FrAlTe2 (P63/mmc)

This crystal was derived from FrScSe2 (P63/mmc; itself a constructed crystal) by replacing Se by Te, then replacing Sc by Y, then replacing Y by Al.

Structure relaxed by r2SCAN in our DFT code. Relaxed separately: the hybrid HSE06 (VASP), PBEsol (our DFT code) and mBEEF (VASP).

Computing times, on virtual CPUs of a shared AMD EPYC server
Method | k-points | One run
r2SCAN (our DFT code) | 7×7×2 | 36 s on 1 CPU
PBEsol (our DFT code) | 7×7×2 | 29 s on 1 CPU
mBEEF (VASP) | 7×7×2 | not given
HSE06 (VASP) | 4×4×1 | not given
One run is the wall time to compute the 8-atom cell from scratch, at fixed geometry with those k-points, plus any analysis of its bands, orbitals and charges, which differs between methods. Semilocal runs correct the energies, forces and stresses of HSE06 (VASP) for a coarse k-mesh, and a single run's time leaves them out.

Spin-orbit coupling is left out of the properties listed below, though the crystal holds Te. mBEEF is a meta-GGA that was fitted to molecules, solids and adsorption together. mBEEF typically makes a semiconductor's gap 0.5 eV too narrow. The HSE06 k-mesh is coarse, which can put its gap about 0.05 eV off.

{"space_group": "P63/mmc (No. 194)", "abc_angstrom": [4.217, 4.217, 17.999], "angles": [90, 90, 120], "sites": [["Al", "2a", 0, 0, 0], ["Te", "4f", 0.6667, 0.3333, 0.0836], ["Fr", "2c", 0.3333, 0.6667, 0.25]]}

Al has 6 Te at 2.86 Å.

Property | r2SCAN | HSE06 | PBEsol | mBEEF
Band gap (eV) | 1.05 | 1.30 | 0.65 | 1.25
Formation energy (eV/atom) | −0.737 | −0.696 | −0.603 | −0.696
Volume per atom (Å³) | 34.64 | 34.19 | 33.28 | 34.69
Mean static permittivity | 14.5 | n/a | n/a | n/a
Bulk modulus (GPa) | n/a | n/a | 34 | n/a
Harmonic-mean electron mass (m_e) | 0.313 | 0.298 | 0.295 | 0.340
Harmonic-mean hole mass (m_e) | 0.50 | 0.47 | 0.42 | 0.54
Mean electronic permittivity | 7.34 | n/a | n/a | n/a
Shear modulus (GPa) | n/a | n/a | 17 | n/a
Debye temperature from elasticity (K) | n/a | n/a | 170 | n/a
Highest TO phonon at Γ (cm⁻¹) | 300 | 305 | 300 | n/a

In r2SCAN the gap is indirect; the valence edge is mainly Te p; the conduction edge is mainly Al s and Te p.

At 0 K, r2SCAN finds no imaginary vibration at the zone centre.